Relaxed structures: P63/mmc Ru(10-11) on P4/ncc Sr3SiO5(110)

8 cells of Ru(10-11) on 1 of Sr3SiO5(110), with [10-1-2] along [1-10]; the film is strained by +0.3% and −0.1% in the plane and +0.1% along its normal. The learned potential PET-MAD placed the film on the substrate, for up to three pairs of terminations. DFT then relaxed up to 6 Å on each side of the interface, with the rest of the substrate held and the rest of the film rigid, and the same atoms of each slab alone.

The interface (O80Ru96Si16Sr48), relaxed in r2SCAN+rVV10:
240
Lattice="9.7616 0 0 0 10.7872 0 0 0 46.08" pbc="T T F"
Sr 5.077 8.151 6.552
O 7.12 8.698 6.943
O 7.098 2.834 7.084
Sr 7.771 0.193 7.233
Sr 7.636 5.139 7.39
Sr 4.956 2.614 7.723
O 5.276 6.203 7.958
O 4.321 9.67 8.152
O 0.051 0.911 8.259
O 0.006 4.439 8.292
O 6.069 0.807 8.933
O 3.73 4.256 9.128
Si 4.945 5.325 9.322
Si 4.733 10.724 9.341
Sr 8.052 2.581 9.528
Sr 1.747 2.79 9.48
O 8.455 6.396 9.529
Sr 6.831 8.172 9.469
Si 0.106 0.001 9.604
O 3.62 1.11 9.62
O 6.244 4.34 9.605
Si 9.751 5.402 9.599
Sr 2.94 8.051 9.623
O 1.29 9.719 9.787
O 8.436 10.006 9.794
O 1.313 6.277 9.913
O 4.702 6.388 10.538
O 5.005 9.794 10.663
O 0.271 1.13 10.791
O 9.517 4.33 10.828
Sr 4.853 2.706 11.28
Sr 9.745 8.091 11.259
Sr 2.423 0.048 11.88
O 7.274 2.366 11.883
O 2.456 3 11.902
Sr 7.34 5.355 11.856
O 7.282 7.873 11.935
Sr 2.447 5.46 11.987
O 2.506 8.277 11.988
Sr 7.285 10.704 11.97
Sr 0 2.697 12.553
Sr 4.881 8.09 12.553
O 4.632 0.995 13.089
O 5.129 4.399 13.089
O 0.248 6.388 13.089
O 9.513 9.792 13.089
O 1.274 0.995 14.114
O 8.488 4.399 14.114
O 3.607 6.388 14.114
O 6.154 9.792 14.114
Si 0 0 14.362
Si 4.881 0 14.362
Sr 3.071 2.697 14.362
Sr 6.69 2.697 14.362
Si 0 5.394 14.362
Si 4.881 5.394 14.362
Sr 1.81 8.09 14.362
Sr 7.952 8.09 14.362
O 8.488 0.995 14.611
O 1.274 4.399 14.611
O 6.154 6.388 14.611
O 3.607 9.792 14.611
O 5.129 0.995 15.636
O 4.632 4.399 15.636
O 9.513 6.388 15.636
O 0.248 9.792 15.636
Sr 0 2.697 16.172
Sr 4.881 8.09 16.172
Sr 7.321 0.075 16.803
O 2.44 2.415 16.803
O 7.321 2.979 16.803
Sr 2.44 5.318 16.803
Sr 7.321 5.469 16.803
O 2.44 7.809 16.803
O 7.321 8.372 16.803
Sr 2.44 10.712 16.803
Sr 4.881 2.697 17.434
Sr 0 8.09 17.434
O 9.513 0.995 17.97
O 0.248 4.399 17.97
O 5.129 6.388 17.97
O 4.632 9.792 17.97
O 6.154 0.995 18.995
O 3.607 4.399 18.995
O 8.488 6.388 18.995
O 1.274 9.792 18.995
Si 0 0 19.243
Si 4.881 0 19.243
Sr 1.81 2.697 19.243
Sr 7.952 2.697 19.243
Si 0 5.394 19.243
Si 4.881 5.394 19.243
Sr 3.071 8.09 19.243
Sr 6.69 8.09 19.243
O 3.607 0.995 19.492
O 6.154 4.399 19.492
O 1.274 6.388 19.492
O 8.488 9.792 19.492
O 0.248 0.995 20.517
O 9.513 4.399 20.517
O 4.632 6.388 20.517
O 5.129 9.792 20.517
Sr 4.894 2.689 21.005
Sr 0.012 8.071 21.038
Sr 2.483 5.45 21.595
O 7.421 7.871 21.649
Sr 7.339 10.753 21.626
Sr 2.452 0.098 21.694
O 2.416 3.004 21.691
Sr 7.301 5.298 21.75
O 2.39 8.348 21.651
O 7.33 2.453 21.769
Sr 9.758 2.726 22.377
Sr 4.85 8.111 22.365
O 4.604 1.017 22.707
O 5.027 4.306 22.778
O 0.396 6.114 22.838
O 9.568 9.858 23.035
O 6.222 9.966 23.712
O 6.164 6.419 23.828
O 1.441 1.093 23.911
O 3.539 6.302 23.885
Si 4.853 0.013 23.986
Sr 3.182 2.809 24.019
Si 4.926 5.405 24
Sr 1.801 8.104 23.955
Sr 7.78 8.124 23.956
O 8.585 4.319 24.113
O 3.632 9.713 24.122
Sr 6.655 2.629 24.21
Si 0.156 0.125 24.264
Si 0.06 5.385 24.275
O 8.716 1.188 24.576
O 1.292 4.442 24.883
O 4.797 1.05 25.241
O 9.579 6.69 25.234
O 4.806 4.456 25.313
O 0.633 9.95 25.503
Sr 9.684 2.804 26.256
Sr 2.995 5.586 26.404
Sr 2.911 10.766 26.361
Sr 9.419 8.3 26.899
O 1.964 2.255 27.553
O 1.987 7.747 27.593
Ru 1.705 0.99 29.11
Ru 1.742 3.7 29.057
Ru 1.709 6.403 29.124
Ru 1.767 9.11 29.126
Ru 6.631 2.354 29.173
Ru 6.639 5.058 29.166
Ru 6.623 7.742 29.201
Ru 6.644 10.445 29.168
Ru 4.429 1.001 29.48
Ru 9.24 2.353 29.525
Ru 4.428 3.708 29.467
Ru 9.324 5.046 29.481
Ru 4.424 6.399 29.493
Ru 4.438 9.103 29.482
Ru 9.317 10.443 29.512
Ru 9.247 7.729 29.634
Ru 7.738 1.002 31.133
Ru 2.872 2.353 31.115
Ru 7.745 3.711 31.121
Ru 2.857 5.043 31.088
Ru 2.873 7.744 31.133
Ru 2.862 10.448 31.103
Ru 7.728 6.378 31.156
Ru 7.735 9.116 31.153
Ru 0.634 3.702 31.434
Ru 5.502 5.046 31.426
Ru 5.502 10.449 31.429
Ru 0.628 1.005 31.466
Ru 5.509 2.357 31.452
Ru 0.633 6.379 31.483
Ru 5.505 7.748 31.466
Ru 0.642 9.105 31.471
Ru 4.022 1.012 33.172
Ru 8.889 2.357 33.194
Ru 4.021 3.699 33.172
Ru 8.917 5.041 33.178
Ru 4.021 6.399 33.175
Ru 8.887 7.747 33.201
Ru 4.024 9.096 33.179
Ru 8.915 10.447 33.18
Ru 6.65 1.006 33.535
Ru 1.765 2.355 33.529
Ru 6.65 3.704 33.529
Ru 1.788 5.045 33.527
Ru 6.652 6.395 33.541
Ru 1.766 7.747 33.539
Ru 6.655 9.099 33.537
Ru 1.788 10.446 33.533
Ru 0.286 1.005 35.222
Ru 5.167 2.354 35.222
Ru 0.286 3.702 35.222
Ru 5.167 5.05 35.222
Ru 0.286 6.399 35.222
Ru 5.167 7.747 35.222
Ru 0.286 9.096 35.222
Ru 5.167 10.444 35.222
Ru 2.913 1.006 35.558
Ru 7.794 2.355 35.558
Ru 2.913 3.703 35.558
Ru 7.794 5.051 35.558
Ru 2.913 6.4 35.558
Ru 7.794 7.748 35.558
Ru 2.913 9.097 35.558
Ru 7.794 10.445 35.558
Ru 6.304 1.004 37.307
Ru 1.423 2.353 37.307
Ru 6.304 3.701 37.307
Ru 1.423 5.05 37.307
Ru 6.304 6.398 37.307
Ru 1.423 7.746 37.307
Ru 6.304 9.095 37.307
Ru 1.423 10.443 37.307
Ru 8.937 1.005 37.61
Ru 4.056 2.353 37.61
Ru 8.937 3.701 37.61
Ru 4.056 5.05 37.61
Ru 8.937 6.398 37.61
Ru 4.056 7.747 37.61
Ru 8.937 9.095 37.61
Ru 4.056 10.443 37.61
Ru 2.499 1.005 39.281
Ru 7.38 2.353 39.281
Ru 2.499 3.702 39.281
Ru 7.38 5.05 39.281
Ru 2.499 6.398 39.281
Ru 7.38 7.747 39.281
Ru 2.499 9.095 39.281
Ru 7.38 10.444 39.281
Ru 5.152 1.004 39.564
Ru 0.272 2.352 39.564
Ru 5.152 3.701 39.564
Ru 0.272 5.049 39.564
Ru 5.152 6.398 39.564
Ru 0.272 7.746 39.564
Ru 5.152 9.094 39.564
Ru 0.272 10.443 39.564

The strained slab of P63/mmc Ru(10-11) alone (Ru96), relaxed in r2SCAN+rVV10:
96
Lattice="9.7616 0 0 0 10.7872 0 0 0 24" pbc="T T F"
Ru 1.734 1.029 6.819
Ru 6.615 2.377 6.819
Ru 1.734 3.726 6.819
Ru 6.615 5.074 6.819
Ru 1.734 6.423 6.819
Ru 6.615 7.771 6.819
Ru 1.734 9.119 6.819
Ru 6.615 10.468 6.819
Ru 4.398 1.029 7.109
Ru 9.279 2.377 7.109
Ru 4.398 3.726 7.109
Ru 9.279 5.074 7.109
Ru 4.398 6.423 7.109
Ru 9.279 7.771 7.109
Ru 4.398 9.12 7.109
Ru 9.279 10.468 7.109
Ru 7.736 1.029 8.751
Ru 2.855 2.377 8.751
Ru 7.736 3.726 8.751
Ru 2.855 5.074 8.751
Ru 7.736 6.423 8.751
Ru 2.855 7.771 8.751
Ru 7.736 9.12 8.751
Ru 2.855 10.468 8.751
Ru 0.612 1.029 9.067
Ru 5.493 2.377 9.067
Ru 0.612 3.726 9.067
Ru 5.493 5.074 9.067
Ru 0.612 6.423 9.067
Ru 5.493 7.771 9.067
Ru 0.612 9.12 9.067
Ru 5.493 10.468 9.067
Ru 4.016 1.029 10.814
Ru 8.896 2.377 10.814
Ru 4.016 3.726 10.814
Ru 8.896 5.074 10.814
Ru 4.016 6.423 10.814
Ru 8.896 7.771 10.814
Ru 4.016 9.119 10.814
Ru 8.896 10.468 10.814
Ru 6.648 1.029 11.156
Ru 1.767 2.377 11.156
Ru 6.648 3.726 11.156
Ru 1.767 5.074 11.156
Ru 6.648 6.423 11.156
Ru 1.767 7.771 11.156
Ru 6.648 9.12 11.156
Ru 1.767 10.468 11.156
Ru 0.279 1.029 12.845
Ru 5.16 2.377 12.845
Ru 0.279 3.726 12.845
Ru 5.16 5.074 12.845
Ru 0.279 6.422 12.845
Ru 5.16 7.771 12.845
Ru 0.279 9.119 12.845
Ru 5.16 10.468 12.845
Ru 2.907 1.03 13.181
Ru 7.788 2.378 13.181
Ru 2.907 3.727 13.181
Ru 7.788 5.075 13.181
Ru 2.907 6.423 13.181
Ru 7.788 7.772 13.181
Ru 2.907 9.12 13.181
Ru 7.788 10.469 13.181
Ru 6.298 1.028 14.93
Ru 1.417 2.376 14.93
Ru 6.298 3.725 14.93
Ru 1.417 5.073 14.93
Ru 6.298 6.422 14.93
Ru 1.417 7.77 14.93
Ru 6.298 9.118 14.93
Ru 1.417 10.467 14.93
Ru 8.93 1.028 15.233
Ru 4.049 2.377 15.233
Ru 8.93 3.725 15.233
Ru 4.049 5.073 15.233
Ru 8.93 6.422 15.233
Ru 4.049 7.77 15.233
Ru 8.93 9.119 15.233
Ru 4.049 10.467 15.233
Ru 2.492 1.028 16.904
Ru 7.373 2.377 16.904
Ru 2.492 3.725 16.904
Ru 7.373 5.074 16.904
Ru 2.492 6.422 16.904
Ru 7.373 7.77 16.904
Ru 2.492 9.119 16.904
Ru 7.373 10.467 16.904
Ru 5.146 1.028 17.187
Ru 0.265 2.376 17.187
Ru 5.146 3.724 17.187
Ru 0.265 5.073 17.187
Ru 5.146 6.421 17.187
Ru 0.265 7.77 17.187
Ru 5.146 9.118 17.187
Ru 0.265 10.466 17.187

The interface (O80Ru96Si16Sr48), relaxed in r2SCAN+rVV10:
240
Lattice="9.7616 0 0 0 10.7872 0 0 0 46.08" pbc="T T F"
O 6.823 2.917 7.038
O 7.824 8.396 7.029
Sr 7.28 5.255 7.214
Sr 7.367 10.729 7.207
Sr 4.749 2.405 7.538
Sr 0.114 7.836 7.537
O 4.971 10.264 7.84
O 9.662 4.803 7.86
O 5.175 6.287 8.042
O 9.488 0.909 8.056
O 3.806 4.108 9.07
O 1.08 9.508 9.083
Sr 6.672 8.075 9.242
Si 4.853 0.073 9.337
Sr 7.974 2.668 9.279
Si 4.896 5.316 9.307
Si 0.02 5.46 9.33
Si 9.753 10.717 9.319
Sr 1.767 2.731 9.417
O 8.55 6.54 9.424
Sr 3.108 8.113 9.417
O 6.092 1.139 9.472
O 3.524 0.998 9.576
O 1.353 6.383 9.557
O 6.298 4.517 9.658
O 8.35 9.922 9.668
O 4.945 9.66 10.44
O 9.683 4.288 10.464
O 0.391 0.925 10.568
O 4.489 6.309 10.554
Sr 4.915 2.737 11.13
Sr 9.722 8.127 11.129
Sr 2.449 0.073 11.783
O 7.398 2.451 11.802
O 2.43 2.983 11.756
Sr 7.368 5.364 11.759
Sr 2.429 5.469 11.781
O 7.244 7.842 11.793
O 2.448 8.368 11.755
Sr 7.269 10.756 11.758
Sr 0 2.697 12.393
Sr 4.881 8.09 12.393
O 4.632 0.995 12.93
O 5.129 4.399 12.93
O 0.248 6.388 12.93
O 9.513 9.792 12.93
O 1.274 0.995 13.954
O 8.488 4.399 13.954
O 3.607 6.388 13.954
O 6.154 9.792 13.954
Si 0 0 14.203
Si 4.881 0 14.203
Sr 3.071 2.697 14.203
Sr 6.69 2.697 14.203
Si 0 5.394 14.203
Si 4.881 5.394 14.203
Sr 1.81 8.09 14.203
Sr 7.952 8.09 14.203
O 8.488 0.995 14.451
O 1.274 4.399 14.451
O 6.154 6.388 14.451
O 3.607 9.792 14.451
O 5.129 0.995 15.476
O 4.632 4.399 15.476
O 9.513 6.388 15.476
O 0.248 9.792 15.476
Sr 0 2.697 16.013
Sr 4.881 8.09 16.013
Sr 7.321 0.075 16.643
O 2.44 2.415 16.643
O 7.321 2.979 16.643
Sr 2.44 5.318 16.643
Sr 7.321 5.469 16.643
O 2.44 7.809 16.643
O 7.321 8.372 16.643
Sr 2.44 10.712 16.643
Sr 4.881 2.697 17.274
Sr 0 8.09 17.274
O 9.513 0.995 17.81
O 0.248 4.399 17.81
O 5.129 6.388 17.81
O 4.632 9.792 17.81
O 6.154 0.995 18.835
O 3.607 4.399 18.835
O 8.488 6.388 18.835
O 1.274 9.792 18.835
Si 0 0 19.084
Si 4.881 0 19.084
Sr 1.81 2.697 19.084
Sr 7.952 2.697 19.084
Si 0 5.394 19.084
Si 4.881 5.394 19.084
Sr 3.071 8.09 19.084
Sr 6.69 8.09 19.084
O 3.607 0.995 19.332
O 6.154 4.399 19.332
O 1.274 6.388 19.332
O 8.488 9.792 19.332
O 0.248 0.995 20.357
O 9.513 4.399 20.357
O 4.632 6.388 20.357
O 5.129 9.792 20.357
Sr 4.922 2.693 20.861
Sr 9.734 8.133 20.886
Sr 2.461 0.072 21.436
O 2.529 2.952 21.459
Sr 2.4 5.443 21.508
Sr 7.355 5.355 21.549
O 7.282 2.417 21.593
O 7.321 7.873 21.568
O 2.389 8.368 21.561
Sr 7.273 10.692 21.572
Sr 9.751 2.666 22.185
Sr 4.875 8.09 22.205
O 4.651 0.786 22.606
O 0.053 6.391 22.61
O 5.194 4.49 22.652
O 9.42 9.853 22.751
O 1.439 0.933 23.604
Sr 3.158 2.706 23.794
O 1.219 4.245 23.831
O 3.498 6.326 23.763
O 8.419 4.434 23.856
Si 0.01 5.362 23.887
Sr 1.722 8.128 23.929
O 6.234 9.809 23.866
Si 0.059 0.088 23.985
Sr 6.588 2.666 24.004
Si 4.903 5.455 23.956
Sr 8.032 8.069 23.997
Si 4.881 10.716 24
O 8.701 1.268 24.21
O 6.019 6.636 24.162
O 3.719 9.567 24.334
O 4.767 1.087 25.123
O 4.685 4.392 25.152
O 0.264 6.308 25.171
O 0.435 9.905 25.22
Sr 9.436 2.957 25.89
Sr 2.46 5.136 25.877
Sr 2.488 0.348 25.972
Sr 5.013 8.089 25.964
O 1.963 2.761 26.433
O 3.067 7.101 27.275
Ru 2.043 2.899 28.45
Ru 2.139 8.366 28.646
Ru 6.989 1.606 28.664
Ru 6.991 4.319 28.673
Ru 2.104 5.73 28.723
Ru 7.019 7.002 28.672
Ru 7.003 9.707 28.661
Ru 2.132 0.212 28.784
Ru 9.208 0.272 28.967
Ru 4.327 1.605 28.985
Ru 9.195 2.965 28.992
Ru 4.317 4.269 28.961
Ru 9.211 5.651 28.955
Ru 4.328 7.009 28.954
Ru 9.214 8.364 28.966
Ru 4.383 9.735 28.983
Ru 5.878 0.27 30.625
Ru 0.997 1.631 30.609
Ru 5.856 2.965 30.607
Ru 1.005 4.305 30.575
Ru 5.848 5.674 30.6
Ru 0.981 7.022 30.633
Ru 5.86 8.339 30.596
Ru 0.97 9.702 30.651
Ru 8.099 1.607 30.932
Ru 3.228 2.969 30.923
Ru 8.117 4.321 30.93
Ru 8.118 7.007 30.938
Ru 3.232 8.369 30.948
Ru 8.117 9.708 30.941
Ru 3.245 0.273 30.987
Ru 3.24 5.635 30.962
Ru 9.591 0.267 32.683
Ru 4.714 1.623 32.682
Ru 9.584 2.959 32.68
Ru 4.718 4.308 32.675
Ru 9.595 5.663 32.668
Ru 4.713 7.008 32.675
Ru 9.585 8.355 32.672
Ru 4.709 9.7 32.682
Ru 6.959 0.267 33.025
Ru 2.075 1.618 33.018
Ru 6.962 2.963 33.019
Ru 2.08 4.309 33.006
Ru 6.964 5.659 33.017
Ru 2.079 7.011 33.02
Ru 6.96 8.358 33.017
Ru 2.08 9.698 33.031
Ru 3.569 0.266 34.71
Ru 8.45 1.614 34.71
Ru 3.569 2.963 34.71
Ru 8.45 4.311 34.71
Ru 3.569 5.659 34.71
Ru 8.45 7.008 34.71
Ru 3.569 8.356 34.71
Ru 8.45 9.704 34.71
Ru 0.942 0.267 35.046
Ru 5.822 1.615 35.046
Ru 0.942 2.964 35.046
Ru 5.822 4.312 35.046
Ru 0.942 5.66 35.046
Ru 5.822 7.009 35.046
Ru 0.942 8.357 35.046
Ru 5.822 9.706 35.046
Ru 7.312 0.265 36.795
Ru 2.431 1.613 36.795
Ru 7.312 2.962 36.795
Ru 2.431 4.31 36.795
Ru 7.312 5.659 36.795
Ru 2.431 7.007 36.795
Ru 7.312 8.355 36.795
Ru 2.431 9.704 36.795
Ru 4.68 0.265 37.098
Ru 9.56 1.614 37.098
Ru 4.68 2.962 37.098
Ru 9.56 4.31 37.098
Ru 4.68 5.659 37.098
Ru 9.56 7.007 37.098
Ru 4.68 8.356 37.098
Ru 9.56 9.704 37.098
Ru 1.356 0.265 38.769
Ru 6.237 1.614 38.769
Ru 1.356 2.962 38.769
Ru 6.237 4.311 38.769
Ru 1.356 5.659 38.769
Ru 6.237 7.007 38.769
Ru 1.356 8.356 38.769
Ru 6.237 9.704 38.769
Ru 8.464 0.265 39.052
Ru 3.583 1.613 39.052
Ru 8.464 2.961 39.052
Ru 3.583 4.31 39.052
Ru 8.464 5.658 39.052
Ru 3.583 7.007 39.052
Ru 8.464 8.355 39.052
Ru 3.583 9.703 39.052
